Relaxed structures from a DFT study of the reaction AsH3(g) → AsH2* + H* (dissociative adsorption; AsH2 goes to the Si atom and H to the Ge atom) at two bonded surface atoms (bare Si and bare Ge) on otherwise H-covered Si(110)

They can include metastable forms and reference structures, such as a clean host or a free molecule. Learned potentials proposed many of the starting structures, and made any amorphous part.

A slab (GeH22Si59), relaxed in r2SCAN+rVV10 with the first 24 atoms held:
82
Lattice="11.5311 0 0 0 10.8716 0 0 0 22.5" pbc="T T F"
H 0 0.499 6
H 3.844 0.499 6
H 7.687 0.499 6
H 1.922 3.578 6
H 5.766 3.578 6
H 9.609 3.578 6
H 0 5.934 6
H 3.844 5.934 6
H 7.687 5.934 6
H 1.922 9.014 6
H 5.766 9.014 6
H 9.609 9.014 6
Si 0 1.359 7.217
Si 3.844 1.359 7.217
Si 7.687 1.359 7.217
Si 1.922 2.718 7.217
Si 5.766 2.718 7.217
Si 9.609 2.718 7.217
Si 0 6.795 7.217
Si 3.844 6.795 7.217
Si 7.687 6.795 7.217
Si 1.922 8.154 7.217
Si 5.766 8.154 7.217
Si 9.609 8.154 7.217
Si 3.841 0.002 9.137
Si 1.924 4.071 9.131
Si 5.767 4.087 9.122
Si 9.615 4.08 9.13
Si 0.01 5.439 9.134
Si 3.839 5.436 9.129
Si 7.691 5.435 9.129
Si 1.921 9.515 9.132
Si 5.76 9.513 9.13
Si 9.608 9.51 9.13
Si 7.685 10.866 9.122
Si 11.529 10.869 9.13
Si 7.689 1.356 11.036
Si 5.759 2.708 11.028
Si 9.613 2.713 11.042
Si 3.832 6.799 11.045
Si 5.756 8.149 11.046
Si 9.61 8.138 11.041
Si 3.843 1.35 11.071
Si 0.004 1.353 11.05
Si 1.924 2.715 11.052
Si 0.01 6.798 11.057
Si 7.677 6.789 11.051
Si 1.929 8.181 11.069
Si 7.709 10.824 12.92
Si 0.01 0.006 12.979
Si 3.906 0.064 13.047
Si 1.905 4.054 12.982
Si 5.731 4.095 12.96
Si 9.599 4.071 12.959
Si 3.806 5.441 12.963
Si 7.682 5.423 12.971
Si 11.528 5.429 12.971
Si 5.768 9.504 12.966
Si 9.641 9.49 12.958
Si 1.96 9.554 13
Si 5.546 2.336 14.481
Si 7.631 1.34 14.817
Si 11.497 1.386 14.88
Si 1.927 2.679 14.881
Si 9.552 2.701 14.861
Si 0.008 6.802 14.877
Si 3.844 6.803 14.877
Si 7.687 6.794 14.876
Si 5.77 8.14 14.879
Si 9.612 8.135 14.876
Si 1.927 8.155 14.891
Ge 3.737 1.102 15.328
H 7.566 0.472 16.031
H 11.487 0.501 16.086
H 1.846 3.59 16.067
H 9.516 3.564 16.081
H 0.016 5.934 16.094
H 3.854 5.911 16.078
H 7.684 5.913 16.085
H 1.914 8.999 16.123
H 5.777 9.007 16.095
H 9.601 9.017 16.082

A slab (GeH22Si59), relaxed in r2SCAN+rVV10 with the first 24 atoms held:
82
Lattice="11.5311 0 0 0 10.8716 0 0 0 22.5" pbc="T T F"
H 0 0.499 6
H 3.844 0.499 6
H 7.687 0.499 6
H 1.922 3.578 6
H 5.766 3.578 6
H 9.609 3.578 6
H 0 5.934 6
H 3.844 5.934 6
H 7.687 5.934 6
H 1.922 9.014 6
H 5.766 9.014 6
H 9.609 9.014 6
Si 0 1.359 7.217
Si 3.844 1.359 7.217
Si 7.687 1.359 7.217
Si 1.922 2.718 7.217
Si 5.766 2.718 7.217
Si 9.609 2.718 7.217
Si 0 6.795 7.217
Si 3.844 6.795 7.217
Si 7.687 6.795 7.217
Si 1.922 8.154 7.217
Si 5.766 8.154 7.217
Si 9.609 8.154 7.217
Si 7.685 0.006 9.13
Si 1.925 4.08 9.124
Si 5.767 4.073 9.139
Si 9.611 4.077 9.129
Si 0.001 5.436 9.128
Si 3.849 5.434 9.13
Si 7.689 5.431 9.13
Si 1.92 9.514 9.13
Si 5.77 9.513 9.129
Si 9.6 9.514 9.131
Si 3.844 10.865 9.126
Si 11.527 10.869 9.13
Si 3.852 1.369 11.041
Si 7.683 1.363 11.049
Si 11.528 1.365 11.043
Si 1.921 2.72 11.041
Si 3.853 6.794 11.048
Si 11.526 6.811 11.034
Si 5.779 8.144 11.04
Si 1.929 8.153 11.047
Si 5.767 2.732 11.079
Si 9.605 2.724 11.05
Si 7.686 6.771 11.061
Si 9.6 8.156 11.053
Si 1.896 4.133 12.92
Si 0.008 0.006 12.96
Si 7.7 0.021 12.976
Si 9.601 4.077 12.975
Si 3.845 5.444 12.973
Si 7.659 5.411 12.995
Si 11.497 5.466 12.953
Si 1.917 9.511 12.97
Si 5.807 9.494 12.96
Si 9.611 9.521 12.97
Si 3.873 10.817 12.951
Si 5.722 4.027 13.056
Ge 4.052 1.732 14.506
Si 1.933 2.766 14.825
Si 0.039 1.377 14.865
Si 7.661 1.414 14.864
Si 9.629 2.697 14.877
Si 3.839 6.807 14.886
Si 7.687 6.797 14.895
Si 11.523 6.813 14.877
Si 1.919 8.149 14.881
Si 5.767 8.141 14.88
Si 9.602 8.153 14.879
Si 5.897 2.963 15.222
H 1.998 3.629 16.041
H 0.077 0.516 16.086
H 7.719 0.519 16.063
H 9.641 3.578 16.085
H 3.831 5.939 16.101
H 7.707 5.945 16.122
H 11.527 5.924 16.079
H 1.92 9.038 16.083
H 5.756 9.043 16.074
H 9.599 9.025 16.093

A slab (AsGeH25Si59), relaxed in r2SCAN+rVV10 with the first 24 atoms held:
86
Lattice="11.5311 0 0 0 10.8716 0 0 0 25" pbc="T T F"
H 0 0.499 6
H 3.844 0.499 6
H 7.687 0.499 6
H 1.922 3.578 6
H 5.766 3.578 6
H 9.609 3.578 6
H 0 5.934 6
H 3.844 5.934 6
H 7.687 5.934 6
H 1.922 9.014 6
H 5.766 9.014 6
H 9.609 9.014 6
Si 0 1.359 7.217
Si 3.844 1.359 7.217
Si 7.687 1.359 7.217
Si 1.922 2.718 7.217
Si 5.766 2.718 7.217
Si 9.609 2.718 7.217
Si 0 6.795 7.217
Si 3.844 6.795 7.217
Si 7.687 6.795 7.217
Si 1.922 8.154 7.217
Si 5.766 8.154 7.217
Si 9.609 8.154 7.217
Si 0.001 0 9.13
Si 3.844 0.006 9.138
Si 1.923 4.075 9.13
Si 5.764 4.079 9.131
Si 9.61 4.078 9.129
Si 0.002 5.433 9.129
Si 3.841 5.435 9.128
Si 7.688 5.433 9.129
Si 1.923 9.516 9.128
Si 5.762 9.515 9.129
Si 9.609 9.515 9.128
Si 7.685 10.871 9.128
Si 0.007 1.362 11.047
Si 7.686 1.363 11.045
Si 1.93 2.719 11.049
Si 5.756 2.714 11.049
Si 9.612 2.715 11.044
Si 0.003 6.791 11.047
Si 3.838 6.801 11.041
Si 7.684 6.798 11.044
Si 9.613 8.149 11.042
Si 1.918 8.16 11.049
Si 5.762 8.155 11.047
Si 3.84 1.343 11.078
Si 7.687 10.848 12.944
Si 0.011 0.011 12.971
Si 3.843 0.038 13.039
Si 1.92 4.051 12.985
Si 5.753 4.109 12.961
Si 9.613 4.078 12.96
Si 0.01 5.428 12.966
Si 3.819 5.441 12.958
Si 7.696 5.437 12.965
Si 1.938 9.527 12.963
Si 5.743 9.521 12.959
Si 9.627 9.519 12.951
Si 5.627 2.493 14.661
Si 7.682 1.364 14.838
Si 0.015 1.388 14.88
Si 1.992 2.658 14.875
Si 9.604 2.71 14.866
Si 0.007 6.802 14.87
Si 3.843 6.824 14.858
Si 7.707 6.831 14.852
Si 1.917 8.16 14.876
Si 5.773 8.156 14.871
Si 9.63 8.163 14.862
Ge 3.787 1.055 15.252
H 7.618 0.524 16.076
H 11.516 0.502 16.086
H 1.912 3.579 16.061
H 9.562 3.58 16.086
H 3.846 5.945 16.075
H 11.525 5.939 16.093
H 7.745 5.97 16.077
H 1.912 9.014 16.102
H 5.78 9.009 16.098
H 9.618 9.031 16.08
As 5.615 3.586 16.846
H 6.307 4.842 17.301
H 4.23 3.821 17.364
H 6.115 2.608 17.866

A slab (AsGeH25Si59), relaxed in r2SCAN+rVV10 with the first 24 atoms held:
86
Lattice="11.5311 0 0 0 10.8716 0 0 0 25" pbc="T T F"
H 0 0.499 6
H 3.844 0.499 6
H 7.687 0.499 6
H 1.922 3.578 6
H 5.766 3.578 6
H 9.609 3.578 6
H 0 5.934 6
H 3.844 5.934 6
H 7.687 5.934 6
H 1.922 9.014 6
H 5.766 9.014 6
H 9.609 9.014 6
Si 0 1.359 7.217
Si 3.844 1.359 7.217
Si 7.687 1.359 7.217
Si 1.922 2.718 7.217
Si 5.766 2.718 7.217
Si 9.609 2.718 7.217
Si 0 6.795 7.217
Si 3.844 6.795 7.217
Si 7.687 6.795 7.217
Si 1.922 8.154 7.217
Si 5.766 8.154 7.217
Si 9.609 8.154 7.217
Si 0.001 0 9.129
Si 3.844 0.006 9.139
Si 1.923 4.074 9.131
Si 5.764 4.079 9.131
Si 9.609 4.079 9.128
Si 0.003 5.433 9.129
Si 3.841 5.434 9.128
Si 7.687 5.434 9.129
Si 1.924 9.516 9.128
Si 5.761 9.514 9.13
Si 9.61 9.515 9.128
Si 7.684 10.87 9.128
Si 0.004 1.363 11.045
Si 7.683 1.36 11.045
Si 5.755 2.713 11.05
Si 9.609 2.714 11.042
Si 0.006 6.792 11.047
Si 3.838 6.799 11.042
Si 7.684 6.8 11.042
Si 9.615 8.147 11.04
Si 1.92 8.163 11.05
Si 5.76 8.154 11.05
Si 3.84 1.344 11.079
Si 1.929 2.717 11.051
Si 7.685 10.836 12.939
Si 0.005 0.014 12.969
Si 3.846 0.05 13.048
Si 1.92 4.048 12.988
Si 5.758 4.105 12.964
Si 9.615 4.079 12.956
Si 0.012 5.428 12.964
Si 3.819 5.437 12.96
Si 7.697 5.436 12.958
Si 1.937 9.541 12.957
Si 5.735 9.515 12.966
Si 9.626 9.514 12.951
Si 5.645 2.502 14.681
Si 7.692 1.351 14.829
Si 0.02 1.388 14.879
Si 1.996 2.662 14.884
Si 9.608 2.706 14.858
Si 0.002 6.804 14.867
Si 3.815 6.828 14.855
Si 7.699 6.82 14.852
Si 5.761 8.143 14.88
Si 1.902 8.176 14.863
Si 9.621 8.157 14.863
Ge 3.8 1.071 15.267
H 7.64 0.516 16.071
H 11.512 0.5 16.083
H 1.909 3.584 16.067
H 9.563 3.576 16.078
H 0.003 5.945 16.092
H 7.745 5.944 16.069
H 3.758 5.956 16.073
H 1.902 9.024 16.094
H 5.775 8.996 16.107
H 9.608 9.025 16.081
As 5.883 3.698 16.819
H 5.601 5.152 17.039
H 7.206 3.568 17.517
H 4.978 3.08 17.845

A slab (AsGeH25Si59), relaxed in r2SCAN+rVV10 with the first 24 atoms held:
86
Lattice="11.5311 0 0 0 10.8716 0 0 0 25" pbc="T T F"
H 0 0.499 6
H 3.844 0.499 6
H 7.687 0.499 6
H 1.922 3.578 6
H 5.766 3.578 6
H 9.609 3.578 6
H 0 5.934 6
H 3.844 5.934 6
H 7.687 5.934 6
H 1.922 9.014 6
H 5.766 9.014 6
H 9.609 9.014 6
Si 0 1.359 7.217
Si 3.844 1.359 7.217
Si 7.687 1.359 7.217
Si 1.922 2.718 7.217
Si 5.766 2.718 7.217
Si 9.609 2.718 7.217
Si 0 6.795 7.217
Si 3.844 6.795 7.217
Si 7.687 6.795 7.217
Si 1.922 8.154 7.217
Si 5.766 8.154 7.217
Si 9.609 8.154 7.217
Si -0.001 -0.001 9.13
Si 3.842 0.003 9.137
Si 1.924 4.072 9.131
Si 5.766 4.085 9.126
Si 9.613 4.08 9.129
Si 0.007 5.437 9.132
Si 3.839 5.436 9.129
Si 7.69 5.435 9.13
Si 1.922 9.515 9.13
Si 5.761 9.513 9.13
Si 9.609 9.512 9.129
Si 7.685 10.867 9.124
Si 0.004 1.358 11.048
Si 7.688 1.356 11.039
Si 5.757 2.706 11.036
Si 9.611 2.714 11.042
Si 3.834 6.799 11.043
Si 7.68 6.793 11.049
Si 9.613 8.142 11.041
Si 5.757 8.151 11.048
Si 3.841 1.346 11.074
Si 1.926 2.717 11.052
Si 0.009 6.796 11.053
Si 1.925 8.175 11.061
Si 7.699 10.826 12.926
Si 0.009 0.012 12.975
Si 3.883 0.06 13.047
Si 1.912 4.052 12.986
Si 5.741 4.101 12.959
Si 9.606 4.074 12.959
Si 0.003 5.429 12.969
Si 3.81 5.441 12.961
Si 7.689 5.428 12.97
Si 5.754 9.507 12.967
Si 9.637 9.501 12.954
Si 1.951 9.551 12.982
Si 5.585 2.395 14.555
Si 7.661 1.342 14.818
Si 11.521 1.39 14.88
Si 1.959 2.673 14.883
Si 9.576 2.704 14.862
Si 0.006 6.804 14.873
Si 3.83 6.813 14.869
Si 7.692 6.809 14.868
Si 5.764 8.141 14.882
Si 9.617 8.146 14.869
Si 1.917 8.164 14.878
Ge 3.763 1.087 15.305
H 7.597 0.488 16.044
H 11.5 0.502 16.084
H 1.877 3.586 16.07
H 9.531 3.57 16.08
H 5.976 3.693 16.075
H 0.01 5.94 16.094
H 3.808 5.927 16.073
H 7.719 5.938 16.087
H 1.909 9.009 16.11
H 5.774 9.005 16.101
H 9.605 9.023 16.081
As 6.25 3.854 17.605
H 5.402 5.113 17.637
H 5.047 2.983 17.922
